Relaxed structures: amorphous Ge5S60Se35

A learned potential made each cell by melting and quenching, and DFT then relaxed it at 0 K.

A cell of the glass, with its volume free (Ge5S60Se35), relaxed in r2SCAN+rVV10:
100
Lattice="14.3065 0 0 0 14.3065 0 0 0 14.3065" pbc="T T T"
S 11.216 5.151 0.248
S 5.316 1.136 0.31
Ge 4.653 10.01 0.491
Se 8.768 2.792 0.883
S 9.305 4.931 0.966
S 12.893 1.909 1.33
S 9.475 11.606 1.264
Ge 5.06 13.469 1.358
S 8.871 8.177 1.703
Se 5.164 2.402 2.085
S 2.954 2.995 2.169
Se 6.425 5.653 2.219
Se 11.258 0.699 2.317
S 13.969 5.053 2.325
S 7.757 11.33 2.352
S 14.263 7.042 2.458
S 6.972 7.717 2.52
Se 2.547 11.433 2.529
S 3.252 13.513 2.726
S 9.652 2.093 2.799
Se 4.47 10.097 2.874
Se 6.927 13.296 2.881
Se 3.474 6.581 3.136
S 10.28 7.935 3.09
S 12.294 4.565 3.452
Se 3.185 4.307 3.868
Se 1.477 7.437 4.038
S 7.204 4.704 4.238
S 10.1 9.627 4.39
Se 12.875 2.925 4.812
S 13.478 9.376 4.838
Se 0.226 12.745 5.024
S 8.056 6.189 5.247
Se 2.784 1.557 5.813
Se 5.006 0.833 5.875
Se 11.52 8.979 5.882
S 5.75 9.115 5.931
S 0.306 10.704 5.859
Se 3.553 9.101 6.141
S 4.92 12.94 6.053
Se 12.719 13.697 6.187
Se 8.691 0.94 6.278
Se 4.605 5.411 6.558
Ge 6.362 7.026 6.555
S 13.117 3.702 6.85
Se 0.892 4.42 7.032
S 9.691 12.081 7.094
S 8.646 2.759 7.399
Se 0.664 6.719 7.479
S 9.975 14.007 7.733
S 1.892 1.11 7.811
S 4.386 12.756 8.037
S 2.525 11.951 8.076
Se 2.976 9.784 8.316
S 13.512 13.72 8.289
S 6.838 2.715 8.549
S 7.34 7.514 8.507
S 4.369 5.152 8.735
Se 9.2 10.787 8.78
S 8.345 5.752 8.889
Se 6.824 11.075 8.876
S 6.599 0.766 9.061
S 13.333 10.339 9.127
S 2.872 2.159 9.287
S 1.242 6.667 9.597
Se 3.462 6.925 9.615
Se 12.412 12.39 9.586
S 12.596 3.728 10.036
Se 12.073 8.945 10.175
S 3.685 0.74 10.56
S 7.106 0.49 10.992
Se 13.725 2.173 11.019
S 6.313 11.424 10.954
Ge 8.049 5.574 11.109
Se 9.333 14.224 11.128
Se 12.789 5.584 11.224
S 0.86 13.603 11.365
S 5.138 3.906 11.528
Se 9.31 3.645 11.6
Se 5.508 9.396 11.568
S 5.98 5.797 11.913
S 2.34 0.557 12.088
S 9.307 7.154 12.088
S 1.118 11.735 12.147
S 13.093 8.63 12.176
S 12.212 1.189 12.383
Ge 10.713 5.406 12.392
Se 1.935 4.555 12.664
S 2.812 7.818 12.795
S 3.944 3.616 13.114
S 9.27 14.018 13.261
S 12.443 11.565 13.522
Se 8.901 11.772 13.473
S 12.022 9.53 13.638
Se 6.375 8.802 13.667
S 1.895 6.275 13.949
S 4.846 12.1 13.949
S 13.33 0.728 14.042
S 2.571 9.38 14.047
S 0.124 11.745 13.955

A cell of the glass, with its volume free (Ge5S60Se35), relaxed in r2SCAN+rVV10:
100
Lattice="14.1721 0 0 0 14.1721 0 0 0 14.1721" pbc="T T T"
S 4.127 0.311 0.208
Se 5.545 12.77 0.285
Se 10.785 0.795 0.39
S 0.747 2.718 0.557
Se 3.749 7.453 0.567
S 0.915 13.605 0.577
S 3.492 9.707 0.68
S 0.143 8.534 0.766
S 10.985 7.542 1.034
S 4.331 3.779 1.082
S 7.573 7.358 1.161
S 0.943 11.73 1.327
S 13.389 3.245 1.739
Se 8.883 1.123 1.813
Se 6.291 3.413 2.043
S 6.929 9.067 1.983
S 8.618 10.33 1.958
S 5.411 12.08 2.376
S 3.034 6.861 2.545
S 10.947 6.21 2.597
Se 12.34 13.131 3.049
S 1.855 12.115 3.237
S 14.102 6.233 3.404
Se 12.758 10.831 3.449
S 6.264 13.529 3.553
Se 0.067 4.051 3.664
S 9.708 1.536 3.81
S 4.794 0.688 3.938
Se 4.778 6.887 3.91
S 2.761 10.468 3.879
S 8.775 10.872 3.892
Ge 5.94 4.781 3.978
S 12.241 6.841 4.049
S 0.773 0.987 4.16
S 13.168 0.093 4.735
Se 8.071 5.618 4.713
S 9.939 9.468 4.872
Se 1.372 9.122 4.973
S 9.852 13.996 4.989
S 11.656 10.493 5.327
S 3.669 13.716 5.341
S 2.134 0.796 5.715
Se 5.233 3.339 5.75
S 6.119 10.465 5.778
Se 11.795 3.004 6.497
S 1.225 3.739 6.834
S 4.751 9.278 6.782
Se 0.606 10.499 6.772
Se 8.85 0.15 6.925
Ge 7.525 5.528 7.017
S 6.891 13.345 7.067
S 0.437 6.941 7.189
S 7.354 11.307 7.176
S 5.353 4.963 7.251
S 2.396 11.616 7.322
Se 13.761 2.407 7.608
S 11.068 6.737 7.579
S 7.61 7.655 7.746
S 1.464 5.369 8.017
Ge 10.982 4.555 8.123
S 3.778 10.354 8.186
Se 8.688 3.972 8.38
Se 12.923 7.43 8.529
Se 2.657 0.899 9.244
S 11.97 0.189 9.742
S 7.433 7.347 9.755
S 11.405 10.916 9.797
S 5.04 12.771 9.896
Se 12.326 4.033 10.036
Se 2.242 8.434 10.089
S 1.091 13.685 10.077
S 13.404 10.811 10.172
Se 5.506 6.405 10.271
Se 10.565 8.975 10.435
S 8.314 12.249 10.537
Se 10.353 1.396 10.618
Se 4.462 0.68 10.691
Se 13.694 0.516 11.211
S 6.339 11.935 11.151
Se 4.279 8.193 11.266
S 11.696 5.624 11.454
S 0.728 7.616 11.506
Se 1.898 3.975 11.556
Se 7.808 2.987 11.787
S 4.154 3.474 11.862
S 9.717 5.707 11.884
Ge 9.138 13.89 11.878
S 13.626 11.123 12.202
Se 10.158 9.462 12.698
Se 7.321 0.969 12.852
Ge 0.69 9.355 12.924
S 7.941 9.52 12.872
S 2.806 10.215 13.023
S 7.225 7.679 13.266
Se 9.069 4.255 13.403
Se 4.867 4.841 13.357
S 2.458 13.867 13.386
Se 1.251 4.661 13.609
S 10.399 13.045 13.573
Se 12.847 7.058 14.133

A cell of the glass, with its volume free (Ge5S60Se35), relaxed in r2SCAN+rVV10:
100
Lattice="14.2475 0 0 0 14.2475 0 0 0 14.2475" pbc="T T T"
Se 0.661 4.019 0.153
Se 11.14 3.951 0.428
S 11.002 7.924 0.466
S 2.999 12.813 0.63
S 8.596 10.908 0.801
S 10.024 13.829 1.042
Se 8.037 5.862 1.053
S 4.839 1.278 1.231
Se 8.354 1.021 1.42
S 2.389 8.007 1.643
Se 0.996 13.146 1.567
S 3.968 6.701 1.774
S 4.521 13.58 1.789
Se 3.402 2.621 2.255
S 13.555 6.282 2.318
Se 5.152 10.321 2.298
Se 0.204 11.062 2.289
Se 11.898 7.832 2.405
S 7.972 5.319 3.14
Se 1.024 7.292 3.225
S 14.166 2.381 3.282
Se 6.83 9.076 3.28
Se 11.054 1.22 3.428
S 10.03 4.775 3.508
S 3.577 10.235 3.835
S 4.42 3.784 3.853
S 13.149 0.769 4.028
S 11.48 12.024 4.37
S 0.675 10.846 4.45
S 3.038 13.989 4.581
S 0.693 3.537 4.764
S 6.339 12.414 4.799
Ge 4.123 12.039 5.107
Se 9.77 1.761 5.239
S 10.089 4.041 5.337
Se 7.099 10.442 5.301
Se 13.562 5.151 5.424
Ge 12.957 10.808 5.528
S 3.735 3.184 5.637
S 8.743 7.516 5.563
S 12.602 8.566 5.754
Se 9.995 12.457 5.948
S 1.524 13.907 5.94
S 7.1 3.285 6.018
Se 6.806 6.734 6.284
Se 5.415 2.027 6.591
S 9.541 8.813 6.999
S 7.249 4.845 7.358
S 11.426 8.183 7.402
Se 3.543 11.531 7.385
S 13.084 4.518 7.489
Se 2.617 7.182 7.538
S 13.334 11.718 7.522
Ge 11.523 13.009 7.7
Se 2.251 0.593 7.797
S 12.331 0.866 7.891
S 4.172 5.688 7.918
S 4.084 13.536 8.067
S 7.074 11.793 8.541
Se 9.521 3.164 8.552
S 0.579 4.638 8.57
S 1.016 6.577 8.989
Se 8.509 13.334 9.202
S 10.061 5.171 9.361
Se 10.969 1.545 9.498
S 10.464 12.331 9.557
S 7.031 7.028 9.878
Se 5.062 6.014 9.955
Se 6.331 10.695 10.31
S 0.835 10.364 10.408
Se 3.408 2.677 10.467
Se 8.519 5.675 10.835
S 13.598 13.398 10.784
Se 1.343 12.464 10.978
S 6.37 0.871 11.205
S 12.784 3.779 11.174
S 2.909 8.15 11.338
S 9.383 9.663 11.305
Se 4.744 12.087 11.353
Se 11.483 8.956 11.645
S 5.226 2.493 11.693
Se 1.722 1.617 11.794
S 12.998 5.613 12.005
S 1.187 9.088 11.96
S 9.797 1.757 12.313
S 5.946 13.55 12.476
S 12.595 13.348 12.555
S 8.282 8.589 12.687
S 4.405 8.682 12.712
Se 0.825 5.739 12.819
Ge 11.826 2.594 12.864
S 5.321 6.908 13.106
Se 13.275 0.852 13.714
S 2.203 2.575 13.708
S 11.918 9.544 13.682
Se 9.5 12.494 13.686
S 7.305 10.041 13.776
Ge 9.135 2.744 14.224
S 7.326 4.092 14.153
S 4.051 5.734 14.234

A cell of the glass, with its volume free (Ge5S60Se35), relaxed in r2SCAN+rVV10:
100
Lattice="14.1825 0 0 0 14.1825 0 0 0 14.1825" pbc="T T T"
S 13.358 3.61 0.063
Ge 9.604 6.449 0.101
Se 0.637 12.128 0.206
S 4.669 5.443 0.318
Se 2.262 0.691 0.449
S 5.727 2.168 0.84
S 8.973 14.103 0.891
S 6.179 4.201 0.984
Se 4.38 10.272 1.129
Se 1.448 6.83 1.237
S 10.101 4.66 1.316
S 12.281 8.12 1.255
S 8.321 7.821 1.37
S 12.976 12.289 1.39
S 7.556 11.205 2.084
Se 13.537 6.512 2.168
S 3.963 12.085 2.317
S 4.845 1.43 2.55
S 4.023 8.626 2.606
Se 9.973 13.636 2.726
S 2.05 8.396 2.802
S 7.664 6.676 2.994
S 1.157 2.168 3.096
Ge 9.447 5.398 3.341
S 9.139 11.513 3.282
Ge 5.983 12.335 3.287
S 13.508 11.938 3.368
Se 3.53 4.915 3.468
Se 6.48 0.482 3.686
Se 10.605 8.655 4.131
S 11.003 2.533 4.171
Se 1.51 0.324 4.262
Se 1.69 3.931 4.382
S 11.098 6.498 4.438
S 13.605 13.691 4.397
Se 8.941 3.394 4.523
S 5.435 4.125 4.604
S 12.323 3.702 5.065
Se 5.949 11.374 5.471
S 2.494 11.516 5.701
S 5.867 7.741 5.753
S 4.163 12.641 5.895
S 4.815 2.905 6.029
S 3.998 7.145 6.222
Se 10.365 12.797 6.162
Se 10.684 9.399 6.333
S 9.551 0.713 6.464
S 7.191 6.28 6.453
Se 7.496 0.453 7.145
S 8.626 9.587 7.087
Se 12.23 3.352 7.345
S 12.124 12.79 7.415
S 1.56 1.856 7.613
S 14.018 4.604 7.613
S 1.764 8.934 7.725
S 2.049 10.946 7.667
Se 4.527 4.101 7.958
Ge 8.213 7.565 7.986
S 3.472 7.872 8.112
S 1.687 14.113 8.188
Se 13.654 6.486 8.695
S 10.111 6.63 8.737
Se 5.52 11.251 8.932
Se 3.702 0.071 9.156
S 7.584 11.892 9.192
S 7.697 13.949 9.232
S 11.246 12.518 9.336
S 5.79 3.144 9.405
Se 7.806 4.249 9.357
Se 1.471 2.924 9.586
S 9.163 2.624 9.821
S 6.922 7.771 9.829
S 10.491 8.127 10.111
Se 13.624 0.532 10.541
S 12.864 12.583 10.531
S 0.022 6.103 10.847
Se 2.975 1.49 10.858
Se 3.479 5.172 11.113
S 1.849 6.848 11.186
Ge 8.61 7.756 11.307
Se 4.924 11.126 11.288
S 3.427 9.558 11.447
S 1.473 10.318 11.391
S 12.134 1.693 11.634
Se 6.529 0 11.94
S 8.995 2.396 11.907
S 7.031 2.197 12.221
S 9.513 12.367 12.157
S 8.661 5.783 12.357
S 4.97 5.987 12.5
S 10.265 10.502 12.614
Se 0.961 3.857 13.008
Se 8.375 9.417 13.012
Se 3.342 13.456 13.111
Se 0.635 9.906 13.359
S 10.286 13.657 13.492
S 11.543 7.451 13.657
Se 12.599 1.579 13.804
Se 5.579 13.361 13.91
Se 2.829 2.906 14.124

A cell of the glass, with its volume free (Ge5S60Se35), relaxed in r2SCAN+rVV10:
100
Lattice="14.2072 0 0 0 14.2072 0 0 0 14.2072" pbc="T T T"
S 10.186 8.859 0.203
S 2.064 13.421 0.204
S 2.553 11.479 0.315
S 13.745 9.488 0.625
S 8.75 14.024 0.729
S 7.502 3.37 0.927
S 4.312 5.331 0.867
S 0.999 5.361 0.939
Se 12.159 8.013 0.941
Se 0.845 3.156 0.972
S 5.209 9.621 1.11
S 0.476 13.829 1.508
Se 4.209 11.425 1.871
Se 5.483 0.767 2.042
Se 11.104 2.326 2.025
S 2.689 5.87 2.005
S 5.917 2.905 2.141
S 10.114 5.772 2.229
Ge 9.197 3.729 2.406
Se 14.129 10.534 2.54
Se 11.129 10.901 2.847
S 8.846 11.129 2.923
Ge 8.625 13.345 2.898
Se 8.477 7.033 3.007
S 11.784 13.045 3.03
S 1.091 0.487 3.25
S 13.392 4.283 3.572
Se 0.492 8.493 3.658
Se 6.589 14.023 3.895
Se 6.137 10.042 4.23
Se 5.163 6.654 4.363
Se 10.379 14.01 4.396
S 8.421 3.545 4.482
S 4.416 8.676 4.673
S 0.238 5.538 4.78
Se 1.381 13.087 4.773
S 12.512 2.979 4.959
Ge 8.381 5.757 5.008
S 3.578 13.115 5.024
Se 11.035 8.996 5.462
S 1.526 4.22 5.726
Se 0.52 9.157 5.87
S 6.52 6.334 6.106
S 6.291 11.117 6.144
S 12.728 10.152 6.169
Se 5.646 2.939 6.324
S 10.213 5.678 6.293
Ge 13.947 3.273 6.695
S 3.797 1.948 6.991
Se 4.077 13.963 7.014
Se 9.487 11.647 7.054
Se 10.296 7.622 7.294
S 7.766 10.276 7.27
S 0.119 1.222 7.594
S 3.594 6.165 7.732
S 12.757 4.626 8.063
Se 7.128 3.237 8.196
Se 8.72 13.558 8.171
Se 1.448 12.306 8.287
Se 14.067 6.291 8.536
Se 5.396 8.908 8.622
S 3.413 7.928 8.74
S 11.373 1.487 8.896
Se 7.693 5.394 8.996
S 3.944 4.707 9.129
S 13.685 11.816 9.174
S 13.552 9.757 9.314
S 2.116 3.847 9.523
Se 13.545 1.458 9.61
S 2.909 11.511 9.721
Se 5.841 0.896 10.007
S 8.828 12.86 10.291
Se 10.163 2.239 10.53
Se 0.938 5.436 10.47
Se 10.309 4.604 10.628
S 10.741 12.193 10.551
Ge 6.463 8.329 10.683
S 8.524 9.332 10.662
S 5.43 13.128 10.936
Se 6.685 5.966 11.093
S 9.876 7.904 11.201
S 3.416 12.887 11.171
S 13.643 9.433 11.33
S 6.423 2.094 11.809
S 12.222 4.725 11.818
S 11.656 13.442 11.897
S 1.404 9.491 11.996
S 5.287 9.736 12.049
Se 3.282 6.544 12.092
S 4.889 3.252 12.399
S 1.636 7.745 13.023
Se 1.614 2.454 13.063
S 9.482 7.421 13.166
S 3.685 1.82 13.383
S 11.72 4.578 13.743
S 4.751 6.815 13.738
S 6.41 10.138 13.737
S 11.402 12.422 13.683
Se 11.057 2.403 13.92
S 9.392 12.336 13.978

A cell of the glass, with its volume free (Ge5S60Se35), relaxed in r2SCAN+rVV10:
100
Lattice="14.1205 0 0 0 14.1205 0 0 0 14.1205" pbc="T T T"
S 5.916 7.662 0.143
S 5.928 5.608 0.249
S 2.261 12.165 0.242
Se 2.112 8.097 0.372
Se 12.358 11.787 0.423
Ge 0.871 3.711 0.522
Se 4.337 12.851 0.526
S 12.231 1.804 0.644
S 0.209 9.081 0.794
Se 5.624 10.925 0.909
S 10.701 7.575 0.963
S 7.587 8.308 1.101
S 7.973 1.609 1.344
S 13.233 3.112 1.834
S 2.502 4.601 1.759
Ge 4.085 3.039 1.927
S 10.184 5.736 2.065
S 6.946 0.086 2.247
Se 13.478 7.722 2.375
S 12.536 12.428 2.56
S 9.218 2.373 2.783
Se 9.814 10.755 2.942
S 0.137 13.48 2.865
S 3.39 1.218 2.999
S 5.899 3.876 2.991
S 5.356 10.477 3.068
S 10.572 0.902 3.159
S 4.796 7.025 3.218
Se 3.737 8.996 3.243
S 1.546 12.052 3.349
Se 11.41 5.238 3.731
Ge 5.445 0.795 3.817
S 12.842 9.097 4.01
S 10.82 9.077 4.107
Se 8.675 12.053 4.509
S 0.983 2.075 4.844
S 1.548 6.193 4.802
Se 6.079 2.785 4.932
Se 7.773 8.372 5.034
Se 9.91 14.035 5.069
S 4.912 6.476 5.17
S 1.099 11.367 5.24
S 5.547 13.227 5.314
Se 3.276 4.989 5.506
Se 8.388 6.13 5.539
S 10.549 6.173 5.669
S 1.552 7.997 5.736
S 13.428 2.505 5.857
Se 12.604 0.387 6.266
Se 2.529 1.584 6.411
S 2.494 12.1 6.52
S 6.922 13.997 6.534
Se 7.846 9.544 7.068
S 0.079 8.102 7.179
Se 9.995 10.529 7.301
Se 1.678 13.868 7.556
S 4.725 9.01 7.767
S 11.757 0.488 8.166
S 4.709 7.029 8.325
Se 12.929 4.689 8.503
S 11.117 9.038 8.451
Se 8.759 1.524 9.022
S 4.132 2.012 9.03
Se 3.211 4.043 8.974
S 0.926 8.027 9.035
Se 8.655 6.262 9.158
Se 1.382 10.156 9.512
S 14.038 3.12 9.622
Ge 3.768 9.993 9.558
S 7.235 2.96 9.736
S 4.674 12.081 9.767
Se 6.821 11.725 9.862
Se 12.696 12.435 10.051
Se 12.022 6.037 10.188
S 5.615 1.907 10.434
S 1.534 4.043 10.436
Ge 5.552 7.234 10.4
S 9.999 5.204 10.533
Se 7.771 8.011 10.477
Se 10.675 9.54 10.583
Se 9.692 0.647 10.974
S 5.342 5.144 11.24
S 1.896 13.095 11.206
S 4.226 8.75 11.371
Se 12.666 10.386 11.397
Se 13.932 13.867 11.394
S 11.352 2.067 11.457
S 6.903 10.918 12.058
S 2.009 11.465 12.465
S 6.842 5.058 12.623
Se 3.241 2.794 12.684
Se 1.57 6.688 12.658
S 8.728 10.964 12.825
Se 10.911 3.037 13.369
S 14.089 5.41 13.465
S 1.437 1.843 13.559
S 10.906 13.22 13.622
S 9.097 7.57 13.913
S 4.871 2.28 14.083
S 9.027 12.645 14.093
